Relaxed structures from a DFT study of these cases:
- a 2-atom W cluster on bare wurtzite ZnO(10-10)
- a single W adatom on bare wurtzite ZnO(10-10)
- a 3-atom W cluster on bare wurtzite ZnO(10-10)
- a 4-atom W cluster on bare wurtzite ZnO(10-10)
- a 5-atom W cluster on bare wurtzite ZnO(10-10)
- a 6-atom W cluster on bare wurtzite ZnO(10-10)

They can include metastable forms and reference structures, such as a clean host or a free molecule. Learned potentials proposed many of the starting structures, and made any amorphous part.

A slab (O64W2Zn64), relaxed in rev-vdW-DF2 with the first 64 atoms held:
130
Lattice="12.9027 0 0 0 10.3924 0 0 0 27.8" pbc="T T F"
O 1.607 1.972 2
O 4.833 1.972 2
O 8.059 1.972 2
O 11.284 1.972 2
O 1.607 7.168 2
O 4.833 7.168 2
O 8.059 7.168 2
O 11.284 7.168 2
Zn 1.607 0.163 2.344
Zn 4.833 0.163 2.344
Zn 8.059 0.163 2.344
Zn 11.284 0.163 2.344
Zn 1.607 5.359 2.344
Zn 4.833 5.359 2.344
Zn 8.059 5.359 2.344
Zn 11.284 5.359 2.344
Zn 3.22 2.578 2.815
Zn 6.446 2.578 2.815
Zn 9.671 2.578 2.815
Zn 12.897 2.578 2.815
Zn 3.22 7.774 2.815
Zn 6.446 7.774 2.815
Zn 9.671 7.774 2.815
Zn 12.897 7.774 2.815
O 3.22 4.541 2.964
O 6.446 4.541 2.964
O 9.671 4.541 2.964
O 12.897 4.541 2.964
O 3.22 9.737 2.964
O 6.446 9.737 2.964
O 9.671 9.737 2.964
O 12.897 9.737 2.964
O 3.22 1.941 4.765
O 6.446 1.941 4.765
O 9.671 1.941 4.765
O 12.897 1.941 4.765
O 3.22 7.137 4.765
O 6.446 7.137 4.765
O 9.671 7.137 4.765
O 12.897 7.137 4.765
Zn 3.22 5.179 4.878
Zn 6.446 5.179 4.878
Zn 9.671 5.179 4.878
Zn 12.897 5.179 4.878
Zn 3.22 10.376 4.878
Zn 6.446 10.376 4.878
Zn 9.671 10.376 4.878
Zn 12.897 10.376 4.878
Zn 1.607 2.556 5.675
Zn 4.833 2.556 5.675
Zn 8.059 2.556 5.675
Zn 11.284 2.556 5.675
Zn 1.607 7.752 5.675
Zn 4.833 7.752 5.675
Zn 8.059 7.752 5.675
Zn 11.284 7.752 5.675
O 1.607 4.53 5.758
O 4.833 4.53 5.758
O 8.059 4.53 5.758
O 11.284 4.53 5.758
O 1.607 9.726 5.758
O 4.833 9.726 5.758
O 8.059 9.726 5.758
O 11.284 9.726 5.758
O 1.61 1.929 7.566
O 4.83 1.929 7.566
O 8.036 1.938 7.602
O 11.306 1.938 7.602
O 1.594 7.149 7.585
O 4.846 7.149 7.585
O 8.064 7.13 7.588
O 11.279 7.13 7.588
Zn 8.067 5.131 7.671
Zn 11.276 5.131 7.671
Zn 1.581 5.154 7.653
Zn 4.859 5.154 7.653
Zn 1.603 10.355 7.651
Zn 4.837 10.355 7.651
Zn 8.056 10.352 7.677
Zn 11.287 10.352 7.676
Zn 9.671 2.54 8.525
Zn 3.22 2.636 8.495
Zn 3.22 7.707 8.511
Zn 6.457 7.744 8.52
Zn 12.885 7.744 8.52
Zn 9.671 7.77 8.511
Zn 0.043 2.564 8.574
Zn 6.397 2.564 8.575
O 6.452 4.545 8.61
O 9.671 4.521 8.622
O 12.891 4.545 8.61
O 3.22 4.606 8.553
O 3.22 9.698 8.626
O 0.015 9.725 8.658
O 6.425 9.725 8.658
O 9.671 9.745 8.653
O 3.22 2.076 10.338
Zn 3.22 0.168 10.375
O 3.22 7.04 10.431
O 9.671 7.12 10.442
Zn 6.518 0.019 10.546
Zn 12.825 0.019 10.546
O 0.042 1.948 10.474
O 6.399 1.948 10.474
O 9.671 1.923 10.477
Zn 3.22 4.958 10.55
O 6.457 7.096 10.455
O 12.886 7.096 10.455
Zn 0.019 5.059 10.592
Zn 6.42 5.059 10.592
Zn 9.671 5.13 10.587
Zn 9.671 10.348 10.646
Zn 8.024 2.734 11.125
Zn 11.319 2.733 11.124
Zn 8.064 7.9 11.136
Zn 11.279 7.901 11.136
Zn 1.619 7.714 11.165
Zn 4.821 7.715 11.165
O 1.609 4.501 11.456
O 4.831 4.501 11.456
O 8.063 4.564 11.464
O 11.279 4.564 11.464
O 1.664 9.627 11.537
O 4.776 9.627 11.537
O 8.034 9.727 11.501
O 11.309 9.727 11.501
Zn 1.701 2.606 11.711
Zn 4.739 2.605 11.711
W 2.105 0.383 13.033
W 4.336 0.383 13.033

A slab (O64W3Zn64), relaxed in r2SCAN+rVV10 with the first 64 atoms held:
131
Lattice="12.9027 0 0 0 10.3924 0 0 0 27.8" pbc="T T F"
O 1.607 1.972 2
O 4.833 1.972 2
O 8.059 1.972 2
O 11.284 1.972 2
O 1.607 7.168 2
O 4.833 7.168 2
O 8.059 7.168 2
O 11.284 7.168 2
Zn 1.607 0.163 2.344
Zn 4.833 0.163 2.344
Zn 8.059 0.163 2.344
Zn 11.284 0.163 2.344
Zn 1.607 5.359 2.344
Zn 4.833 5.359 2.344
Zn 8.059 5.359 2.344
Zn 11.284 5.359 2.344
Zn 3.22 2.578 2.815
Zn 6.446 2.578 2.815
Zn 9.671 2.578 2.815
Zn 12.897 2.578 2.815
Zn 3.22 7.774 2.815
Zn 6.446 7.774 2.815
Zn 9.671 7.774 2.815
Zn 12.897 7.774 2.815
O 3.22 4.541 2.964
O 6.446 4.541 2.964
O 9.671 4.541 2.964
O 12.897 4.541 2.964
O 3.22 9.737 2.964
O 6.446 9.737 2.964
O 9.671 9.737 2.964
O 12.897 9.737 2.964
O 3.22 1.941 4.765
O 6.446 1.941 4.765
O 9.671 1.941 4.765
O 12.897 1.941 4.765
O 3.22 7.137 4.765
O 6.446 7.137 4.765
O 9.671 7.137 4.765
O 12.897 7.137 4.765
Zn 3.22 5.179 4.878
Zn 6.446 5.179 4.878
Zn 9.671 5.179 4.878
Zn 12.897 5.179 4.878
Zn 3.22 10.376 4.878
Zn 6.446 10.376 4.878
Zn 9.671 10.376 4.878
Zn 12.897 10.376 4.878
Zn 1.607 2.556 5.675
Zn 4.833 2.556 5.675
Zn 8.059 2.556 5.675
Zn 11.284 2.556 5.675
Zn 1.607 7.752 5.675
Zn 4.833 7.752 5.675
Zn 8.059 7.752 5.675
Zn 11.284 7.752 5.675
O 1.607 4.53 5.758
O 4.833 4.53 5.758
O 8.059 4.53 5.758
O 11.284 4.53 5.758
O 1.607 9.726 5.758
O 4.833 9.726 5.758
O 8.059 9.726 5.758
O 11.284 9.726 5.758
O 1.578 1.929 7.566
O 4.864 1.929 7.566
O 8.044 1.941 7.596
O 11.3 1.94 7.595
Zn 1.54 5.183 7.585
Zn 4.9 5.184 7.584
O 1.583 7.149 7.55
O 8.059 7.12 7.563
O 11.285 7.12 7.563
O 4.858 7.15 7.551
Zn 1.563 10.362 7.612
Zn 4.878 10.362 7.612
Zn 8.051 5.139 7.657
Zn 11.293 5.139 7.658
Zn 8.056 10.352 7.659
Zn 11.288 10.351 7.659
O 3.221 4.443 8.311
Zn 3.22 7.862 8.334
Zn 3.221 2.486 8.418
Zn 6.462 7.819 8.425
Zn 12.882 7.816 8.428
Zn 0.004 2.567 8.513
Zn 6.437 2.567 8.515
Zn 9.672 2.591 8.456
Zn 9.672 7.75 8.452
O 3.22 9.814 8.547
O 0.023 4.54 8.641
O 6.418 4.54 8.639
O 9.672 4.553 8.597
O 9.672 9.722 8.589
O 0.016 9.774 8.656
O 6.426 9.775 8.656
Zn 3.214 5.133 10.034
O 3.219 7.076 10.112
O 6.534 7.156 10.315
O 12.807 7.157 10.318
Zn 3.225 0.102 10.369
O 9.672 1.96 10.39
O 3.22 2.065 10.432
O 9.669 7.131 10.397
Zn 9.672 0.001 10.519
O 0.109 1.985 10.491
O 6.329 1.991 10.493
Zn 6.461 5.21 10.54
Zn 12.883 5.21 10.544
Zn 6.353 0.001 10.599
Zn 9.671 5.155 10.559
Zn 0.09 10.389 10.598
Zn 8.038 2.719 11.024
Zn 11.305 2.72 11.024
Zn 8.099 8.025 10.998
Zn 11.239 8.024 10.996
Zn 1.637 2.948 11.128
Zn 4.799 2.951 11.132
Zn 1.502 7.698 11.119
Zn 4.936 7.702 11.112
O 8.029 4.543 11.371
O 11.314 4.543 11.372
O 8.018 9.833 11.358
O 11.326 9.831 11.358
O 1.8 4.847 11.475
O 4.635 4.855 11.472
O 1.77 9.678 11.506
O 4.677 9.68 11.503
W 3.221 6.265 12.489
W 3.222 8.702 12.717
W 3.232 7.346 14.566

A slab (O64W3Zn64, net moment 2 μB), relaxed in r2SCAN+rVV10 with the first 64 atoms held:
131
Lattice="12.9027 0 0 0 10.3924 0 0 0 27.8" pbc="T T F"
O 1.607 1.972 2
O 4.833 1.972 2
O 8.059 1.972 2
O 11.284 1.972 2
O 1.607 7.168 2
O 4.833 7.168 2
O 8.059 7.168 2
O 11.284 7.168 2
Zn 1.607 0.163 2.344
Zn 4.833 0.163 2.344
Zn 8.059 0.163 2.344
Zn 11.284 0.163 2.344
Zn 1.607 5.359 2.344
Zn 4.833 5.359 2.344
Zn 8.059 5.359 2.344
Zn 11.284 5.359 2.344
Zn 3.22 2.578 2.815
Zn 6.446 2.578 2.815
Zn 9.671 2.578 2.815
Zn 12.897 2.578 2.815
Zn 3.22 7.774 2.815
Zn 6.446 7.774 2.815
Zn 9.671 7.774 2.815
Zn 12.897 7.774 2.815
O 3.22 4.541 2.964
O 6.446 4.541 2.964
O 9.671 4.541 2.964
O 12.897 4.541 2.964
O 3.22 9.737 2.964
O 6.446 9.737 2.964
O 9.671 9.737 2.964
O 12.897 9.737 2.964
O 3.22 1.941 4.765
O 6.446 1.941 4.765
O 9.671 1.941 4.765
O 12.897 1.941 4.765
O 3.22 7.137 4.765
O 6.446 7.137 4.765
O 9.671 7.137 4.765
O 12.897 7.137 4.765
Zn 3.22 5.179 4.878
Zn 6.446 5.179 4.878
Zn 9.671 5.179 4.878
Zn 12.897 5.179 4.878
Zn 3.22 10.376 4.878
Zn 6.446 10.376 4.878
Zn 9.671 10.376 4.878
Zn 12.897 10.376 4.878
Zn 1.607 2.556 5.675
Zn 4.833 2.556 5.675
Zn 8.059 2.556 5.675
Zn 11.284 2.556 5.675
Zn 1.607 7.752 5.675
Zn 4.833 7.752 5.675
Zn 8.059 7.752 5.675
Zn 11.284 7.752 5.675
O 1.607 4.53 5.758
O 4.833 4.53 5.758
O 8.059 4.53 5.758
O 11.284 4.53 5.758
O 1.607 9.726 5.758
O 4.833 9.726 5.758
O 8.059 9.726 5.758
O 11.284 9.726 5.758
O 1.597 7.135 7.54
O 4.843 7.135 7.54
O 1.593 1.931 7.556
O 4.847 1.931 7.556
O 8.058 1.923 7.562
O 11.284 1.923 7.562
Zn 1.603 5.171 7.632
Zn 4.837 5.171 7.632
Zn 8.06 5.179 7.638
Zn 11.282 5.179 7.638
O 8.037 7.156 7.594
O 11.306 7.156 7.594
Zn 8.065 10.336 7.644
Zn 11.278 10.336 7.644
Zn 1.583 10.356 7.615
Zn 4.857 10.356 7.615
Zn 3.22 2.579 8.41
Zn 6.451 2.594 8.442
Zn 9.671 2.576 8.444
Zn 12.891 2.594 8.442
Zn 3.22 7.764 8.444
O 3.22 4.523 8.508
O 9.671 4.54 8.549
Zn 0.045 7.752 8.532
Zn 6.395 7.752 8.532
Zn 9.671 7.777 8.471
O 3.22 9.742 8.492
O 6.449 4.55 8.552
O 12.894 4.55 8.552
O 0 9.728 8.566
O 6.44 9.728 8.565
O 9.671 9.741 8.584
O 3.22 7.134 10.247
O 3.22 1.927 10.313
Zn 3.22 10.347 10.325
O 6.449 1.931 10.356
O 9.671 1.921 10.365
O 12.894 1.931 10.356
Zn 3.22 5.177 10.422
O 0.089 7.167 10.446
O 6.351 7.167 10.446
O 9.671 7.162 10.4
Zn 6.508 10.354 10.445
Zn 12.834 10.354 10.446
Zn 6.442 5.185 10.492
Zn 9.671 5.191 10.493
Zn 12.9 5.185 10.492
Zn 9.671 10.339 10.545
Zn 1.618 2.74 10.978
Zn 4.822 2.742 10.979
Zn 8.062 2.767 10.962
Zn 11.281 2.767 10.962
Zn 8.011 7.908 11.032
Zn 11.332 7.907 11.032
O 1.621 4.559 11.298
O 4.819 4.561 11.298
O 8.057 4.576 11.306
O 11.286 4.576 11.306
O 8.048 9.736 11.365
O 11.294 9.735 11.365
O 1.611 9.921 11.355
O 4.829 9.917 11.353
Zn 1.726 7.444 11.528
Zn 4.714 7.446 11.527
W 2.049 9.557 13.215
W 4.389 9.558 13.214
W 3.221 7.596 13.72

A slab (O64W3Zn64), relaxed in r2SCAN+rVV10 with the first 64 atoms held:
131
Lattice="12.9027 0 0 0 10.3924 0 0 0 27.8" pbc="T T F"
O 1.607 1.972 2
O 4.833 1.972 2
O 8.059 1.972 2
O 11.284 1.972 2
O 1.607 7.168 2
O 4.833 7.168 2
O 8.059 7.168 2
O 11.284 7.168 2
Zn 1.607 0.163 2.344
Zn 4.833 0.163 2.344
Zn 8.059 0.163 2.344
Zn 11.284 0.163 2.344
Zn 1.607 5.359 2.344
Zn 4.833 5.359 2.344
Zn 8.059 5.359 2.344
Zn 11.284 5.359 2.344
Zn 3.22 2.578 2.815
Zn 6.446 2.578 2.815
Zn 9.671 2.578 2.815
Zn 12.897 2.578 2.815
Zn 3.22 7.774 2.815
Zn 6.446 7.774 2.815
Zn 9.671 7.774 2.815
Zn 12.897 7.774 2.815
O 3.22 4.541 2.964
O 6.446 4.541 2.964
O 9.671 4.541 2.964
O 12.897 4.541 2.964
O 3.22 9.737 2.964
O 6.446 9.737 2.964
O 9.671 9.737 2.964
O 12.897 9.737 2.964
O 3.22 1.941 4.765
O 6.446 1.941 4.765
O 9.671 1.941 4.765
O 12.897 1.941 4.765
O 3.22 7.137 4.765
O 6.446 7.137 4.765
O 9.671 7.137 4.765
O 12.897 7.137 4.765
Zn 3.22 5.179 4.878
Zn 6.446 5.179 4.878
Zn 9.671 5.179 4.878
Zn 12.897 5.179 4.878
Zn 3.22 10.376 4.878
Zn 6.446 10.376 4.878
Zn 9.671 10.376 4.878
Zn 12.897 10.376 4.878
Zn 1.607 2.556 5.675
Zn 4.833 2.556 5.675
Zn 8.059 2.556 5.675
Zn 11.284 2.556 5.675
Zn 1.607 7.752 5.675
Zn 4.833 7.752 5.675
Zn 8.059 7.752 5.675
Zn 11.284 7.752 5.675
O 1.607 4.53 5.758
O 4.833 4.53 5.758
O 8.059 4.53 5.758
O 11.284 4.53 5.758
O 1.607 9.726 5.758
O 4.833 9.726 5.758
O 8.059 9.726 5.758
O 11.284 9.726 5.758
O 1.638 1.927 7.565
O 4.817 1.941 7.595
O 8.074 1.94 7.595
O 11.254 1.928 7.566
Zn 1.673 5.186 7.584
Zn 11.217 5.185 7.584
O 4.833 7.12 7.563
O 8.061 7.121 7.565
O 11.261 7.15 7.551
O 1.629 7.151 7.552
Zn 1.65 10.36 7.612
Zn 11.24 10.36 7.612
Zn 4.825 5.14 7.657
Zn 8.067 5.141 7.657
Zn 4.829 10.352 7.659
Zn 8.063 10.351 7.659
O 12.897 4.441 8.306
Zn 12.895 7.857 8.347
Zn 12.897 2.484 8.416
Zn 3.234 7.816 8.426
Zn 9.66 7.817 8.432
Zn 3.21 2.568 8.511
Zn 6.446 2.59 8.455
Zn 9.681 2.568 8.512
Zn 6.447 7.752 8.451
O 12.897 9.81 8.547
O 3.191 4.541 8.638
O 9.7 4.541 8.639
O 6.446 4.553 8.595
O 6.446 9.723 8.587
O 3.2 9.774 8.655
O 9.691 9.775 8.656
Zn 12.895 5.129 10.029
O 12.896 7.069 10.124
O 3.31 7.157 10.316
O 9.587 7.159 10.321
Zn 12.893 0.095 10.37
O 6.446 1.961 10.389
O 12.898 2.06 10.428
O 6.445 7.132 10.394
Zn 6.447 0 10.517
O 3.105 1.99 10.489
O 9.785 1.989 10.489
Zn 3.232 5.21 10.54
Zn 9.662 5.21 10.542
Zn 3.128 0.001 10.595
Zn 9.765 -0.001 10.598
Zn 6.446 5.157 10.555
Zn 4.813 2.722 11.022
Zn 8.078 2.724 11.022
Zn 4.876 8.025 10.996
Zn 8.015 8.022 10.996
Zn 1.573 2.947 11.126
Zn 11.317 2.943 11.126
Zn 1.716 7.707 11.118
Zn 11.165 7.704 11.158
O 4.803 4.545 11.369
O 8.089 4.547 11.368
O 4.792 9.832 11.356
O 8.099 9.83 11.356
O 1.412 4.848 11.468
O 11.48 4.842 11.471
O 1.45 9.682 11.502
O 11.44 9.688 11.508
W -0.001 6.266 12.477
W 0.002 8.706 12.723
W 0.019 7.346 14.561

A slab (O64W3Zn64), relaxed in r2SCAN+rVV10 with the first 64 atoms held:
131
Lattice="12.9027 0 0 0 10.3924 0 0 0 27.8" pbc="T T F"
O 1.607 1.972 2
O 4.833 1.972 2
O 8.059 1.972 2
O 11.284 1.972 2
O 1.607 7.168 2
O 4.833 7.168 2
O 8.059 7.168 2
O 11.284 7.168 2
Zn 1.607 0.163 2.344
Zn 4.833 0.163 2.344
Zn 8.059 0.163 2.344
Zn 11.284 0.163 2.344
Zn 1.607 5.359 2.344
Zn 4.833 5.359 2.344
Zn 8.059 5.359 2.344
Zn 11.284 5.359 2.344
Zn 3.22 2.578 2.815
Zn 6.446 2.578 2.815
Zn 9.671 2.578 2.815
Zn 12.897 2.578 2.815
Zn 3.22 7.774 2.815
Zn 6.446 7.774 2.815
Zn 9.671 7.774 2.815
Zn 12.897 7.774 2.815
O 3.22 4.541 2.964
O 6.446 4.541 2.964
O 9.671 4.541 2.964
O 12.897 4.541 2.964
O 3.22 9.737 2.964
O 6.446 9.737 2.964
O 9.671 9.737 2.964
O 12.897 9.737 2.964
O 3.22 1.941 4.765
O 6.446 1.941 4.765
O 9.671 1.941 4.765
O 12.897 1.941 4.765
O 3.22 7.137 4.765
O 6.446 7.137 4.765
O 9.671 7.137 4.765
O 12.897 7.137 4.765
Zn 3.22 5.179 4.878
Zn 6.446 5.179 4.878
Zn 9.671 5.179 4.878
Zn 12.897 5.179 4.878
Zn 3.22 10.376 4.878
Zn 6.446 10.376 4.878
Zn 9.671 10.376 4.878
Zn 12.897 10.376 4.878
Zn 1.607 2.556 5.675
Zn 4.833 2.556 5.675
Zn 8.059 2.556 5.675
Zn 11.284 2.556 5.675
Zn 1.607 7.752 5.675
Zn 4.833 7.752 5.675
Zn 8.059 7.752 5.675
Zn 11.284 7.752 5.675
O 1.607 4.53 5.758
O 4.833 4.53 5.758
O 8.059 4.53 5.758
O 11.284 4.53 5.758
O 1.607 9.726 5.758
O 4.833 9.726 5.758
O 8.059 9.726 5.758
O 11.284 9.726 5.758
O 1.585 1.947 7.578
O 4.85 1.948 7.583
O 8.062 1.944 7.575
O 11.282 1.943 7.577
Zn 1.594 5.17 7.6
Zn 4.84 5.171 7.6
Zn 8.076 5.175 7.63
Zn 11.267 5.171 7.631
O 1.609 7.137 7.564
O 4.84 7.137 7.565
O 8.036 7.155 7.618
O 11.309 7.152 7.614
Zn 1.58 10.372 7.606
Zn 4.855 10.372 7.609
Zn 8.079 10.357 7.622
Zn 11.269 10.357 7.625
Zn 3.215 2.539 8.428
Zn 6.466 2.625 8.438
Zn 12.878 2.614 8.449
Zn 3.225 7.815 8.374
Zn 9.672 2.566 8.48
O 3.218 4.503 8.514
Zn 0.032 7.787 8.494
Zn 6.412 7.788 8.501
Zn 9.675 7.808 8.476
O 9.67 4.54 8.59
O 0.006 4.582 8.586
O 6.432 4.592 8.586
O 6.446 9.748 8.562
O 12.9 9.748 8.571
O 3.215 9.771 8.553
O 9.673 9.769 8.592
O 3.247 7.051 10.247
Zn 3.203 5.076 10.338
Zn 12.734 0.04 10.416
Zn 6.638 0.056 10.396
O 3.197 1.939 10.41
O 6.511 2.002 10.376
O 9.671 1.95 10.433
O 12.85 1.988 10.391
Zn 6.438 5.245 10.449
Zn 12.895 5.244 10.448
O 9.68 7.177 10.408
Zn 3.2 10.389 10.415
Zn 9.672 5.218 10.501
O 0.278 7.228 10.486
O 6.173 7.238 10.516
Zn 9.679 10.346 10.556
Zn 4.862 2.618 11.042
Zn 11.248 2.85 11.032
Zn 8.104 2.868 11.03
Zn 7.995 7.868 11.046
Zn 11.371 7.867 11.04
Zn 1.564 2.685 11.069
O 4.818 4.497 11.384
O 1.615 4.554 11.411
O 8.019 4.694 11.361
O 11.318 4.677 11.358
W 1.943 8.116 11.439
W 4.558 8.201 11.444
O 8.066 9.694 11.361
O 11.286 9.692 11.365
O 1.472 9.904 11.431
O 4.968 10.001 11.404
Zn 4.438 5.623 12.875
Zn 1.788 5.7 13.009
W 3.25 7.729 13.415

A slab (O64W3Zn64, net moment 2 μB), relaxed in PBEsol with the first 64 atoms held:
131
Lattice="12.9027 0 0 0 10.3924 0 0 0 27.8" pbc="T T F"
O 1.607 1.972 2
O 4.833 1.972 2
O 8.059 1.972 2
O 11.284 1.972 2
O 1.607 7.168 2
O 4.833 7.168 2
O 8.059 7.168 2
O 11.284 7.168 2
Zn 1.607 0.163 2.344
Zn 4.833 0.163 2.344
Zn 8.059 0.163 2.344
Zn 11.284 0.163 2.344
Zn 1.607 5.359 2.344
Zn 4.833 5.359 2.344
Zn 8.059 5.359 2.344
Zn 11.284 5.359 2.344
Zn 3.22 2.578 2.815
Zn 6.446 2.578 2.815
Zn 9.671 2.578 2.815
Zn 12.897 2.578 2.815
Zn 3.22 7.774 2.815
Zn 6.446 7.774 2.815
Zn 9.671 7.774 2.815
Zn 12.897 7.774 2.815
O 3.22 4.541 2.964
O 6.446 4.541 2.964
O 9.671 4.541 2.964
O 12.897 4.541 2.964
O 3.22 9.737 2.964
O 6.446 9.737 2.964
O 9.671 9.737 2.964
O 12.897 9.737 2.964
O 3.22 1.941 4.765
O 6.446 1.941 4.765
O 9.671 1.941 4.765
O 12.897 1.941 4.765
O 3.22 7.137 4.765
O 6.446 7.137 4.765
O 9.671 7.137 4.765
O 12.897 7.137 4.765
Zn 3.22 5.179 4.878
Zn 6.446 5.179 4.878
Zn 9.671 5.179 4.878
Zn 12.897 5.179 4.878
Zn 3.22 10.376 4.878
Zn 6.446 10.376 4.878
Zn 9.671 10.376 4.878
Zn 12.897 10.376 4.878
Zn 1.607 2.556 5.675
Zn 4.833 2.556 5.675
Zn 8.059 2.556 5.675
Zn 11.284 2.556 5.675
Zn 1.607 7.752 5.675
Zn 4.833 7.752 5.675
Zn 8.059 7.752 5.675
Zn 11.284 7.752 5.675
O 1.607 4.53 5.758
O 4.833 4.53 5.758
O 8.059 4.53 5.758
O 11.284 4.53 5.758
O 1.607 9.726 5.758
O 4.833 9.726 5.758
O 8.059 9.726 5.758
O 11.284 9.726 5.758
O 1.597 7.138 7.549
O 4.843 7.138 7.549
O 1.595 1.933 7.563
O 4.846 1.933 7.563
O 8.058 1.923 7.568
O 11.285 1.923 7.568
Zn 1.601 5.172 7.633
Zn 4.84 5.172 7.633
Zn 8.062 5.176 7.64
Zn 11.281 5.176 7.64
O 8.038 7.155 7.598
O 11.305 7.155 7.598
Zn 8.065 10.336 7.647
Zn 11.277 10.336 7.647
Zn 1.585 10.356 7.618
Zn 4.855 10.356 7.618
Zn 3.22 2.585 8.418
Zn 6.452 2.595 8.449
Zn 12.891 2.595 8.449
Zn 9.671 2.577 8.451
O 3.22 4.531 8.521
Zn 0.04 7.755 8.535
Zn 3.22 7.767 8.45
Zn 6.401 7.755 8.535
Zn 9.671 7.776 8.476
O 3.22 9.746 8.515
O 9.671 4.541 8.564
O 6.449 4.553 8.565
O 12.894 4.553 8.565
O 0.002 9.732 8.584
O 6.438 9.732 8.584
O 9.671 9.742 8.598
O 3.22 1.943 10.336
O 3.22 7.142 10.265
Zn 3.22 10.366 10.344
O 6.445 1.933 10.374
O 9.672 1.919 10.379
O 12.898 1.933 10.374
Zn 3.22 5.179 10.433
O 9.671 7.158 10.411
Zn 6.452 5.185 10.504
Zn 9.671 5.188 10.511
Zn 12.891 5.185 10.504
O 0.08 7.168 10.457
O 6.36 7.168 10.457
Zn 6.511 10.36 10.463
Zn 12.831 10.36 10.463
Zn 9.671 10.341 10.561
Zn 1.614 2.773 10.975
Zn 4.826 2.774 10.974
Zn 8.064 2.78 10.957
Zn 11.279 2.781 10.957
Zn 8.019 7.927 11.026
Zn 11.324 7.927 11.026
O 1.619 4.588 11.333
O 4.821 4.588 11.333
O 8.058 4.582 11.341
O 11.284 4.582 11.341
O 8.047 9.748 11.398
O 11.296 9.748 11.398
O 1.618 9.936 11.397
O 4.822 9.933 11.397
Zn 1.713 7.446 11.522
Zn 4.727 7.447 11.522
W 2.044 9.511 13.235
W 4.395 9.511 13.235
W 3.22 7.542 13.698

A slab (O64W3Zn64, net moment 2 μB), relaxed in rev-vdW-DF2 with the first 64 atoms held:
131
Lattice="12.9027 0 0 0 10.3924 0 0 0 27.8" pbc="T T F"
O 1.607 1.972 2
O 4.833 1.972 2
O 8.059 1.972 2
O 11.284 1.972 2
O 1.607 7.168 2
O 4.833 7.168 2
O 8.059 7.168 2
O 11.284 7.168 2
Zn 1.607 0.163 2.344
Zn 4.833 0.163 2.344
Zn 8.059 0.163 2.344
Zn 11.284 0.163 2.344
Zn 1.607 5.359 2.344
Zn 4.833 5.359 2.344
Zn 8.059 5.359 2.344
Zn 11.284 5.359 2.344
Zn 3.22 2.578 2.815
Zn 6.446 2.578 2.815
Zn 9.671 2.578 2.815
Zn 12.897 2.578 2.815
Zn 3.22 7.774 2.815
Zn 6.446 7.774 2.815
Zn 9.671 7.774 2.815
Zn 12.897 7.774 2.815
O 3.22 4.541 2.964
O 6.446 4.541 2.964
O 9.671 4.541 2.964
O 12.897 4.541 2.964
O 3.22 9.737 2.964
O 6.446 9.737 2.964
O 9.671 9.737 2.964
O 12.897 9.737 2.964
O 3.22 1.941 4.765
O 6.446 1.941 4.765
O 9.671 1.941 4.765
O 12.897 1.941 4.765
O 3.22 7.137 4.765
O 6.446 7.137 4.765
O 9.671 7.137 4.765
O 12.897 7.137 4.765
Zn 3.22 5.179 4.878
Zn 6.446 5.179 4.878
Zn 9.671 5.179 4.878
Zn 12.897 5.179 4.878
Zn 3.22 10.376 4.878
Zn 6.446 10.376 4.878
Zn 9.671 10.376 4.878
Zn 12.897 10.376 4.878
Zn 1.607 2.556 5.675
Zn 4.833 2.556 5.675
Zn 8.059 2.556 5.675
Zn 11.284 2.556 5.675
Zn 1.607 7.752 5.675
Zn 4.833 7.752 5.675
Zn 8.059 7.752 5.675
Zn 11.284 7.752 5.675
O 1.607 4.53 5.758
O 4.833 4.53 5.758
O 8.059 4.53 5.758
O 11.284 4.53 5.758
O 1.607 9.726 5.758
O 4.833 9.726 5.758
O 8.059 9.726 5.758
O 11.284 9.726 5.758
O 1.593 1.933 7.582
O 4.847 1.933 7.582
O 8.059 1.924 7.59
O 11.284 1.924 7.59
O 1.598 7.139 7.572
O 4.842 7.139 7.572
O 8.037 7.157 7.621
O 11.305 7.157 7.621
Zn 1.582 10.346 7.641
Zn 4.858 10.346 7.641
Zn 1.599 5.161 7.656
Zn 4.841 5.161 7.656
Zn 8.063 5.167 7.666
Zn 11.28 5.168 7.665
Zn 8.066 10.326 7.674
Zn 11.277 10.326 7.674
Zn 3.22 2.569 8.474
Zn 6.452 2.581 8.508
Zn 9.671 2.563 8.512
Zn 12.891 2.581 8.508
Zn 3.22 7.747 8.516
Zn 9.671 7.764 8.537
O 3.22 4.53 8.573
O 9.671 4.542 8.624
O 6.449 4.553 8.623
O 12.893 4.553 8.623
Zn 0.041 7.74 8.595
Zn 6.399 7.74 8.595
O 0.003 9.73 8.641
O 3.22 9.74 8.562
O 6.437 9.73 8.641
O 9.671 9.743 8.66
O 3.22 1.929 10.402
O 6.444 1.927 10.446
O 12.898 1.927 10.446
O 3.22 7.149 10.356
Zn 3.22 10.338 10.406
O 9.671 1.916 10.456
Zn 3.22 5.17 10.498
O 0.09 7.168 10.537
O 6.351 7.168 10.537
O 9.671 7.159 10.489
Zn 6.505 10.34 10.54
Zn 12.837 10.34 10.54
Zn 6.448 5.172 10.579
Zn 9.671 5.176 10.589
Zn 12.894 5.172 10.579
Zn 9.671 10.326 10.646
Zn 1.619 2.742 11.119
Zn 4.822 2.742 11.119
Zn 8.061 2.755 11.108
Zn 11.282 2.755 11.108
Zn 8.014 7.9 11.175
Zn 11.328 7.9 11.175
O 1.624 4.577 11.437
O 4.816 4.578 11.437
O 8.056 4.577 11.454
O 11.287 4.577 11.454
O 8.041 9.742 11.515
O 11.302 9.742 11.515
O 1.63 9.935 11.51
O 4.811 9.932 11.51
Zn 1.717 7.433 11.649
Zn 4.723 7.434 11.649
W 2.039 9.539 13.369
W 4.4 9.539 13.368
W 3.22 7.56 13.858
